Relaxed structures: C2/m Ga2O3(100) on P42/mnm GeO2(110)

2 cells of Ga2O3(100) on 2 of GeO2(110), with [001] along [001]; the film is strained by +2.4% and −1.0% in the plane and −0.6% along its normal. The learned potential PET-MAD placed the film on the substrate, for up to three pairs of terminations. DFT then relaxed up to 6 Å on each side of the interface, with the rest of the substrate held and the rest of the film rigid, and the same atoms of each slab alone.

The interface (32 Ga, 24 Ge and 96 O atoms), relaxed in r2SCAN+rVV10:
152
Lattice="5.7505 0 0 0 6.2219 0 0 0 56" pbc="T T F"
O 2.872 0.003 7.132
O 5.748 0.003 7.132
O 1.437 1.957 8.23
O 4.312 1.957 8.23
O 1.436 4.259 8.221
O 4.311 4.259 8.221
Ge 1.435 6.22 8.207
Ge 4.31 6.22 8.207
Ge 2.874 3.109 8.517
Ge 5.749 3.109 8.517
O 0 6.217 9.572
O 2.876 6.217 9.572
O 2.875 3.111 10.314
O 5.75 3.111 10.314
Ge 0 6.221 11.445
Ge 2.875 6.221 11.445
O 1.437 1.223 11.498
O 4.312 1.223 11.498
O 1.438 4.997 11.502
O 4.313 4.997 11.502
Ge 1.437 3.11 11.553
Ge 4.313 3.11 11.553
O 0 3.111 12.71
O 2.875 3.111 12.71
O 0 0 13.401
O 2.875 0 13.401
Ge 1.438 0 14.611
Ge 4.313 0 14.611
O 1.438 1.901 14.611
O 4.313 1.901 14.611
Ge 0 3.111 14.611
Ge 2.875 3.111 14.611
O 1.438 4.321 14.611
O 4.313 4.321 14.611
O 0 0 15.821
O 2.875 0 15.821
O 0 3.111 16.512
O 2.875 3.111 16.512
Ge 0 0 17.722
Ge 2.875 0 17.722
O 1.438 1.21 17.722
O 4.313 1.21 17.722
Ge 1.438 3.111 17.722
Ge 4.313 3.111 17.722
O 1.438 5.012 17.722
O 4.313 5.012 17.722
O 0 3.111 18.932
O 2.875 3.111 18.932
O 0 0 19.623
O 2.875 0 19.623
Ge 1.438 0 20.788
Ge 4.312 0 20.788
O 1.437 1.891 20.836
O 4.317 1.891 20.836
O 1.437 4.332 20.835
O 4.317 4.332 20.835
Ge 0.001 3.111 20.896
Ge 2.877 3.112 20.884
O 0 6.219 22.014
O 2.874 6.219 22.02
O 2.877 3.111 22.747
O 0.001 3.11 22.782
Ge 0.002 6.219 23.814
Ge 2.875 6.219 23.831
O 1.436 1.158 24.057
O 4.317 1.156 24.055
Ge 1.455 3.108 24.112
Ge 4.297 3.108 24.113
O 1.436 5.057 24.06
O 4.316 5.059 24.057
O 0.001 3.109 25.194
O 2.875 3.11 25.188
O 4.494 4.713 27.15
O 1.244 1.502 27.172
O 4.495 1.501 27.151
O 1.245 4.713 27.171
Ga 5.743 3.108 27.271
Ga 5.742 6.218 27.476
Ga 2.875 1.545 28.052
Ga 2.875 4.668 28.052
O 2.888 3.107 29.058
O 2.89 6.218 29.088
O 5.723 3.107 29.21
O 5.719 6.22 29.329
Ga 5.75 1.583 30.248
Ga 5.75 4.634 30.247
Ga 2.78 3.107 31.013
Ga 2.762 6.218 31.016
O 1.602 1.564 31.105
O 1.602 4.652 31.104
O 4.162 1.563 31.194
O 4.163 4.646 31.194
O 2.993 0.007 32.998
O 2.993 3.118 32.998
O 5.584 3.085 33.102
O 5.584 6.196 33.102
Ga 4.405 1.528 33.157
Ga 4.405 4.639 33.157
Ga 1.428 3.104 34.002
Ga 1.428 6.215 34.002
O 1.467 1.549 35.009
O 1.467 4.66 35.009
O 4.252 1.541 35.082
O 4.252 4.652 35.082
Ga 4.289 3.097 36.088
Ga 4.289 6.208 36.088
Ga 1.314 1.561 36.934
Ga 1.314 4.672 36.934
O 0.133 0.005 36.986
O 0.133 3.116 36.986
O 2.725 3.085 37.093
O 2.725 6.196 37.093
O 1.55 1.563 38.905
O 1.55 4.674 38.905
O 4.141 1.53 39.009
O 4.141 4.641 39.009
Ga 2.961 3.084 39.064
Ga 2.961 6.195 39.064
Ga 5.735 1.548 39.909
Ga 5.735 4.66 39.909
O 0.023 3.104 40.916
O 0.023 6.215 40.916
O 2.809 3.097 40.989
O 2.809 6.208 40.989
Ga 2.845 1.542 41.995
Ga 2.845 4.652 41.995
Ga 5.621 0.006 42.841
Ga 5.621 3.117 42.841
O 4.44 1.561 42.893
O 4.44 4.672 42.893
O 1.282 1.529 43
O 1.282 4.64 43
O 0.11 3.097 44.801
O 0.11 6.208 44.801
O 2.664 3.093 44.887
O 2.664 6.204 44.887
Ga 1.499 1.538 44.997
Ga 1.499 4.649 44.997
Ga 4.27 3.095 45.734
Ga 4.27 6.206 45.734
O 4.302 1.54 46.71
O 4.302 4.651 46.71
O 1.382 1.539 46.943
O 1.382 4.65 46.943
Ga 1.394 3.094 47.973
Ga 1.394 6.205 47.973
Ga 4.276 1.54 48.597
Ga 4.276 4.651 48.597
O 3.035 3.096 48.843
O 3.035 6.207 48.843
O 5.51 3.095 48.86
O 5.51 6.205 48.86

The strained slab of C2/m Ga2O3(100) alone (32 Ga and 48 O atoms), relaxed in r2SCAN+rVV10:
80
Lattice="5.7505 0 0 0 6.2219 0 0 0 35.84" pbc="T T F"
O 1.231 1.555 7.088
O 4.505 1.555 7.067
O 1.232 4.666 7.087
O 4.504 4.666 7.066
Ga 5.74 -0.001 7.32
Ga 5.74 3.111 7.32
Ga 2.873 1.554 7.956
Ga 2.873 4.666 7.956
O 2.887 3.11 8.985
O 2.887 6.221 8.985
O 5.719 0.001 9.205
O 5.719 3.112 9.205
Ga 0.001 1.557 10.182
Ga 0.001 4.668 10.181
Ga 2.773 -0.001 10.932
Ga 2.773 3.111 10.931
O 1.608 1.556 11.028
O 1.607 4.667 11.028
O 4.159 1.553 11.116
O 4.159 4.664 11.116
O 2.988 0.011 12.92
O 2.988 3.122 12.92
O 5.58 3.089 13.024
O 5.58 6.2 13.024
Ga 4.4 1.532 13.079
Ga 4.4 4.643 13.079
Ga 1.423 3.108 13.925
Ga 1.423 6.219 13.925
O 1.462 1.553 14.931
O 1.462 4.664 14.931
O 4.248 1.545 15.004
O 4.248 4.656 15.004
Ga 4.284 3.101 16.01
Ga 4.284 6.212 16.01
O 0.129 0.009 16.908
Ga 1.309 1.565 16.856
O 0.129 3.12 16.908
Ga 1.309 4.676 16.856
O 2.721 3.089 17.015
O 2.721 6.199 17.015
O 1.545 1.567 18.827
O 1.545 4.678 18.827
O 4.136 1.534 18.931
O 4.136 4.645 18.931
Ga 2.956 3.088 18.986
Ga 2.956 6.199 18.986
Ga 5.731 1.552 19.831
Ga 5.731 4.663 19.831
O 0.019 3.108 20.838
O 0.019 6.219 20.838
O 2.804 3.101 20.911
O 2.804 6.212 20.911
Ga 2.841 1.546 21.917
Ga 2.841 4.657 21.917
Ga 5.617 0.01 22.763
O 4.436 1.565 22.815
Ga 5.617 3.121 22.763
O 4.436 4.676 22.815
O 1.277 1.533 22.922
O 1.277 4.644 22.922
O 0.105 3.101 24.723
O 0.105 6.212 24.723
O 2.66 3.097 24.809
O 2.66 6.208 24.809
Ga 1.494 1.542 24.919
Ga 1.494 4.654 24.919
Ga 4.265 3.099 25.657
Ga 4.265 6.21 25.657
O 4.297 1.544 26.633
O 4.297 4.655 26.633
O 1.378 1.543 26.865
O 1.378 4.654 26.865
Ga 1.389 3.098 27.895
Ga 1.389 6.209 27.895
Ga 4.271 1.544 28.519
Ga 4.271 4.655 28.519
O 3.031 3.1 28.766
O 5.505 3.099 28.782
O 3.031 6.211 28.766
O 5.505 6.209 28.782
